Relaxed structures: P-421m BaTe3(001) on F-43m GaAs(100)

1 cell of BaTe3(001) on 4 of GaAs(100), with [100] along [01-1]; the film is strained by +0.2% and +0.2% in the plane and −0.1% along its normal. The learned potential PET-MAD placed the film on the substrate, for up to three pairs of terminations. DFT then relaxed up to 6 Å on each side of the interface, with the rest of the substrate held and the rest of the film rigid, and the same atoms of each slab alone.

The interface (32 As, 10 Ba, 32 Ga and 30 Te atoms), relaxed in r2SCAN+rVV10:
104
Lattice="0 7.9899 0 -7.9899 0 0 0 0 60.48" pbc="T T F"
As -3.993 1.977 7.649
As -7.988 5.972 7.649
Ga -5.493 1.994 9.435
Ga -2.501 1.994 9.441
Ga -6.496 5.989 9.441
Ga -1.498 5.989 9.435
As -5.992 3.991 10.762
As -1.999 3.994 10.761
As -5.993 7.989 10.761
As -1.997 7.986 10.762
Ga 0 0.022 12.194
Ga -3.995 4.017 12.194
Ga -0.001 3.974 12.193
Ga -3.996 7.969 12.193
As -3.995 1.998 13.609
As 0 1.998 13.609
As -3.995 5.992 13.609
As 0 5.992 13.609
Ga -5.992 1.998 15.022
Ga -1.998 1.998 15.022
Ga -5.992 5.992 15.022
Ga -1.998 5.992 15.022
As -5.992 0 16.434
As -1.998 0 16.434
As -5.992 3.995 16.434
As -1.998 3.995 16.434
Ga -3.995 0 17.846
Ga 0 0 17.846
Ga -3.995 3.995 17.846
Ga 0 3.995 17.846
As -3.995 1.998 19.259
As 0 1.998 19.259
As -3.995 5.992 19.259
As 0 5.992 19.259
Ga -5.992 1.998 20.671
Ga -1.998 1.998 20.671
Ga -5.992 5.992 20.671
Ga -1.998 5.992 20.671
As -5.992 0 22.084
As -1.998 0 22.084
As -5.992 3.995 22.084
As -1.998 3.995 22.084
Ga -3.995 0 23.496
Ga 0 0 23.496
Ga -3.995 3.995 23.496
Ga 0 3.995 23.496
As -7.98 1.992 24.937
As -3.993 1.991 24.899
As -7.985 5.998 24.907
As -4.008 6 24.905
Ga -5.958 1.969 26.349
Ga -2.017 2.007 26.331
Ga -6 6.004 26.344
Ga -2.001 6.012 26.3
As -2.033 0.001 27.748
As -5.944 3.986 27.726
As -2.023 4.027 27.709
As -5.959 7.976 27.81
Ga -7.977 3.962 29.049
Ga -0.029 7.984 29.142
Ga -3.981 4.251 29.192
Ga -3.962 7.67 29.264
As -0.328 2.024 30.508
Te -3.823 2.018 30.7
Te -7.98 5.931 30.737
As -3.944 5.929 30.887
Te -6.294 2.353 32.083
Ba -1.914 3.949 32.957
Ba -5.881 7.136 33.149
Te -2.082 7.541 33.642
Te -0.346 1.202 35.1
Te -4.319 1.964 35.245
Te -7.586 5.147 35.374
Te -3.561 5.887 35.355
Te -5.913 3.539 36.941
Ba -1.918 3.539 37.478
Ba -5.913 7.534 37.478
Te -1.918 7.534 38.015
Te -0.313 1.149 39.674
Te -4.308 1.935 39.706
Te -7.517 5.144 39.706
Te -3.522 5.93 39.674
Te -5.913 3.539 41.364
Ba -1.918 3.539 41.901
Ba -5.913 7.534 41.901
Te -1.918 7.534 42.438
Te -0.313 1.149 44.097
Te -4.308 1.935 44.128
Te -7.517 5.144 44.128
Te -3.522 5.93 44.097
Te -5.913 3.539 45.787
Ba -1.918 3.539 46.324
Ba -5.913 7.534 46.324
Te -1.918 7.534 46.861
Te -0.278 1.194 48.482
Te -4.241 1.873 48.527
Te -7.586 5.216 48.525
Te -3.568 5.893 48.481
Te -5.907 3.55 50.015
Ba -1.922 3.556 50.786
Ba -5.923 7.551 50.785
Te -1.931 7.539 51.214
Te -0.342 1.14 52.864
Te -3.522 5.951 52.865

The strained slab of P-421m BaTe3(001) alone (10 Ba and 30 Te atoms), relaxed in r2SCAN+rVV10:
40
Lattice="0 7.9899 0 -7.9899 0 0 0 0 35.84" pbc="T T F"
Te -7.47 5.159 6.95
Te -4.261 1.95 6.953
Te -5.865 3.556 8.556
Ba -1.872 3.561 8.983
Ba -5.869 7.553 8.983
Te -1.883 7.543 9.724
Te -0.235 1.202 11.226
Te -3.528 5.899 11.23
Te -4.256 1.933 11.34
Te -7.492 5.169 11.34
Te -5.877 3.549 12.96
Ba -1.882 3.549 13.497
Ba -5.877 7.544 13.497
Te -1.882 7.544 14.034
Te -0.278 1.158 15.693
Te -4.272 1.944 15.725
Te -7.482 5.153 15.725
Te -3.487 5.939 15.693
Te -5.877 3.549 17.383
Ba -1.882 3.549 17.92
Ba -5.877 7.544 17.92
Te -1.882 7.544 18.457
Te -0.278 1.158 20.116
Te -4.272 1.944 20.147
Te -7.482 5.153 20.147
Te -3.487 5.939 20.116
Te -5.877 3.549 21.806
Ba -1.882 3.549 22.343
Ba -5.877 7.544 22.343
Te -1.882 7.544 22.88
Te -0.242 1.203 24.501
Te -4.206 1.882 24.546
Te -7.551 5.226 24.544
Te -3.532 5.902 24.5
Te -5.871 3.56 26.034
Ba -1.886 3.566 26.805
Ba -5.888 7.56 26.804
Te -1.896 7.549 27.233
Te -0.307 1.149 28.883
Te -3.487 5.961 28.884

The interface (32 As, 10 Ba, 32 Ga and 30 Te atoms), relaxed in r2SCAN+rVV10:
104
Lattice="0 7.9899 0 -7.9899 0 0 0 0 57.6" pbc="T T F"
Ga 0.001 -0.001 6.663
Ga -3.994 3.994 6.663
As -3.998 1.708 6.757
As -0.006 2.286 6.758
As -0.003 5.703 6.757
As -4.001 6.281 6.758
Ga -5.996 1.995 8.265
Ga -2.002 1.996 8.264
Ga -5.997 5.991 8.264
Ga -2.001 5.99 8.265
As -5.991 3.991 9.711
As -2 3.992 9.713
As -5.995 7.987 9.713
As -1.996 7.986 9.711
Ga -3.995 0 11.12
Ga 0 0 11.12
Ga -3.995 3.995 11.12
Ga 0 3.995 11.12
As -3.995 1.998 12.532
As 0 1.998 12.532
As -3.995 5.992 12.532
As 0 5.992 12.532
Ga -5.992 1.998 13.945
Ga -1.998 1.998 13.945
Ga -5.992 5.992 13.945
Ga -1.998 5.992 13.945
As -5.992 0 15.357
As -1.998 0 15.357
As -5.992 3.995 15.357
As -1.998 3.995 15.357
Ga -3.995 0 16.77
Ga 0 0 16.77
Ga -3.995 3.995 16.77
Ga 0 3.995 16.77
As -3.995 1.998 18.182
As 0 1.998 18.182
As -3.995 5.992 18.182
As 0 5.992 18.182
Ga -5.992 1.998 19.595
Ga -1.998 1.998 19.595
Ga -5.992 5.992 19.595
Ga -1.998 5.992 19.595
As -5.992 0 21.007
As -1.998 0 21.007
As -5.992 3.995 21.007
As -1.998 3.995 21.007
Ga -3.987 0.022 22.398
Ga -3.989 3.975 22.428
Ga -0.01 4.024 22.441
Ga -0.007 7.956 22.431
As -7.945 1.986 23.8
As -4.045 6.019 23.785
As -3.906 1.974 23.854
As -0.012 5.992 23.938
Ga -5.936 1.918 25.201
Ga -1.876 1.783 25.288
Ga -2.121 5.99 25.253
Ga -5.933 6.322 25.322
As -6.053 4.1 26.424
As -2.001 3.863 26.57
As -6.29 0.201 26.807
As -2.358 7.859 26.846
Ga -0.006 4.401 27.934
Te -4.12 3.519 28.139
Ga -4.331 0.377 28.409
Te -0.831 6.807 28.721
Te -7.28 3.82 30.284
Ba -6.802 0.561 31.113
Ba -2.578 4.768 31.25
Te -2.771 0.889 31.635
Te -4.355 7.126 33.156
Te -1.111 2.327 33.446
Te -5.086 3.16 33.398
Te -0.34 6.404 33.48
Te -6.678 4.768 35.049
Ba -6.678 0.773 35.586
Ba -2.683 4.768 35.586
Te -2.683 0.773 36.123
Te -1.079 2.377 37.781
Te -5.074 3.163 37.813
Te -0.293 6.372 37.813
Te -4.288 7.158 37.781
Te -6.678 4.768 39.472
Ba -6.678 0.773 40.009
Ba -2.683 4.768 40.009
Te -2.683 0.773 40.546
Te -1.079 2.377 42.204
Te -5.074 3.163 42.236
Te -0.293 6.372 42.236
Te -4.288 7.158 42.204
Te -6.678 4.768 43.895
Ba -6.678 0.773 44.431
Ba -2.683 4.768 44.431
Te -2.683 0.773 44.968
Te -1.043 2.422 46.59
Te -5.007 3.101 46.634
Te -0.362 6.445 46.633
Te -4.334 7.121 46.588
Te -6.673 4.779 48.123
Ba -6.689 0.789 48.893
Ba -2.687 4.785 48.894
Te -2.697 0.778 49.322
Te -1.108 2.368 50.971
Te -4.288 7.18 50.973
